Relaxed structures: P-6m2 MoC(11-20) on Fm-3m Cu(100)

4 cells of MoC(11-20) on 9 of Cu(100), with [0001] along [01-3]; the film is strained by +3.3% and −2.3% in the plane and −0.3% along its normal. The learned potential PET-MAD placed the film on the substrate, for up to three pairs of terminations. DFT then relaxed up to 6 Å on each side of the interface, with the rest of the substrate held and the rest of the film rigid, and the same atoms of each slab alone.

The interface (32 C, 63 Cu and 32 Mo atoms), relaxed in r2SCAN+rVV10:
127
Lattice="2.5239 5.0479 0 -10.0957 2.5239 0 0 0 35.84" pbc="T T F"
Cu -7.572 2.523 6.705
Cu -5.048 2.523 6.705
Cu -2.524 2.523 6.705
Cu 0 2.523 6.705
Cu -7.572 5.047 6.705
Cu -5.048 5.047 6.705
Cu -2.524 5.047 6.705
Cu 0 5.047 6.705
Cu 2.524 5.047 6.705
Cu -3.787 1.261 8.422
Cu -1.263 1.261 8.422
Cu -8.834 3.784 8.422
Cu -6.31 3.784 8.422
Cu -3.787 3.784 8.422
Cu -1.263 3.784 8.422
Cu 1.261 3.784 8.422
Cu -6.31 6.308 8.422
Cu -3.787 6.308 8.422
Cu 0.001 0.001 10.2
Cu -7.571 2.525 10.2
Cu -5.047 2.525 10.2
Cu -2.523 2.525 10.2
Cu 0.001 2.525 10.2
Cu -7.571 5.049 10.2
Cu -5.047 5.049 10.2
Cu -2.523 5.049 10.2
Cu 0.001 5.049 10.2
Cu -3.786 1.262 11.954
Cu -1.262 1.262 11.954
Cu -8.834 3.786 11.954
Cu -6.31 3.786 11.954
Cu -3.786 3.786 11.954
Cu -1.262 3.786 11.954
Cu 1.262 3.786 11.954
Cu -6.31 6.31 11.954
Cu -3.786 6.31 11.954
Cu -7.574 2.518 13.732
Cu -5.045 2.511 13.726
Cu -2.534 2.527 13.733
Cu 0.004 2.525 13.715
Cu -2.524 5.046 13.741
Cu -7.571 5.057 13.735
Cu -5.042 5.057 13.722
Cu 0.001 5.053 13.726
Cu -7.57 7.556 13.736
Cu -3.783 1.242 15.512
Cu -1.267 1.268 15.494
Cu -8.855 3.794 15.464
Cu -6.293 3.781 15.468
Cu -3.82 3.805 15.495
Cu -1.225 3.762 15.486
Cu 1.235 3.809 15.526
Cu -6.268 6.279 15.539
Cu -3.784 6.317 15.547
Cu -7.556 4.934 17.139
Cu -2.442 4.958 17.137
Cu 0.018 0.055 17.152
Cu -2.554 2.443 17.188
Cu -7.59 2.515 17.332
Cu -5.115 2.685 17.278
Cu -0.063 2.677 17.39
Cu -5.052 5.167 17.648
Cu 0.139 5.13 17.79
C -0.881 0.574 19.237
Mo -4.529 1.151 19.277
C -5.262 3.116 19.287
C 0.384 3.139 19.306
Mo -8.971 3.689 19.257
Mo -3.294 3.672 19.264
C -4.018 5.64 19.318
Mo -7.709 6.186 19.264
C -3.144 1.95 20.65
Mo -6.75 2.355 20.588
Mo -1.068 2.353 20.602
C -7.574 4.463 20.639
C -1.897 4.467 20.65
Mo -5.488 4.883 20.6
Mo 0.191 4.882 20.598
C -6.316 7.004 20.637
C -0.976 0.678 22.062
C -5.394 3.202 22.059
C 0.284 3.201 22.067
Mo -8.959 3.625 22.082
Mo -3.28 3.626 22.09
C -4.135 5.727 22.067
Mo -7.697 6.149 22.085
Mo -2.019 6.149 22.086
C -3.182 1.944 23.528
Mo -6.758 2.362 23.51
Mo -1.079 2.361 23.513
C -7.6 4.469 23.525
C -1.919 4.469 23.528
Mo -5.497 4.886 23.513
Mo 0.184 4.886 23.513
C -6.338 6.991 23.526
C -0.976 0.684 24.966
C -5.393 3.208 24.966
C 0.286 3.208 24.966
Mo -8.968 3.623 24.973
Mo -3.289 3.623 24.973
C -4.131 5.732 24.966
Mo -7.706 6.147 24.973
Mo -2.027 6.147 24.973
C -3.191 1.943 26.407
Mo -6.756 2.37 26.411
Mo -1.077 2.37 26.411
C -7.608 4.466 26.407
C -1.929 4.466 26.407
Mo -5.494 4.894 26.411
Mo 0.185 4.894 26.411
C -6.346 6.99 26.407
C -0.945 0.686 27.871
C -5.362 3.21 27.871
C 0.317 3.21 27.871
Mo -8.954 3.611 27.872
Mo -3.275 3.611 27.872
C -4.1 5.734 27.871
Mo -7.692 6.135 27.872
Mo -2.013 6.135 27.872
C -3.042 1.856 29.107
C -7.459 4.38 29.107
C -1.78 4.38 29.107
C -6.197 6.904 29.107
Mo -6.809 2.451 29.213
Mo -1.13 2.451 29.213
Mo -5.547 4.974 29.213
Mo 0.132 4.974 29.213

The strained slab of P-6m2 MoC(11-20) alone (32 C and 32 Mo atoms), relaxed in r2SCAN+rVV10:
64
Lattice="2.5239 5.0479 0 -10.0957 2.5239 0 0 0 23.04" pbc="T T F"
Mo -4.586 1.159 6.549
Mo -9.003 3.683 6.549
Mo -3.324 3.683 6.549
Mo -7.741 6.207 6.549
C -0.833 0.568 6.632
C -5.249 3.092 6.632
C 0.429 3.092 6.632
C -3.987 5.616 6.632
C -3.142 1.932 7.903
Mo -6.733 2.336 7.906
Mo -1.054 2.336 7.906
C -7.559 4.456 7.903
C -1.88 4.456 7.903
Mo -5.471 4.859 7.906
Mo 0.207 4.859 7.906
C -6.297 6.98 7.903
C -0.958 0.659 9.358
C -5.375 3.183 9.358
C 0.304 3.183 9.358
Mo -8.945 3.611 9.354
Mo -3.266 3.611 9.354
C -4.113 5.707 9.358
Mo -7.683 6.135 9.354
Mo -2.004 6.135 9.354
C -3.168 1.929 10.807
Mo -6.746 2.347 10.798
Mo -1.067 2.347 10.798
C -7.585 4.453 10.807
C -1.906 4.453 10.807
Mo -5.484 4.871 10.798
Mo 0.195 4.871 10.798
C -6.323 6.977 10.807
C -0.963 0.669 12.247
C -5.38 3.193 12.247
C 0.299 3.193 12.247
C -4.118 5.717 12.247
Mo -8.954 3.608 12.254
Mo -3.276 3.608 12.254
Mo -7.692 6.133 12.254
Mo -2.014 6.133 12.254
C -3.178 1.928 13.687
Mo -6.742 2.355 13.692
Mo -1.064 2.355 13.692
C -7.595 4.452 13.687
C -1.916 4.451 13.687
Mo -5.48 4.879 13.692
Mo 0.198 4.879 13.692
C -6.333 6.976 13.687
C -0.932 0.671 15.152
C -5.348 3.195 15.152
C 0.33 3.195 15.152
Mo -8.941 3.596 15.153
Mo -3.262 3.596 15.153
C -4.087 5.718 15.152
Mo -7.679 6.12 15.153
Mo -2 6.12 15.153
C -3.029 1.841 16.388
C -7.445 4.365 16.388
C -1.767 4.365 16.388
C -6.184 6.889 16.388
Mo -6.795 2.436 16.494
Mo -1.116 2.436 16.494
Mo -5.533 4.96 16.494
Mo 0.146 4.96 16.494
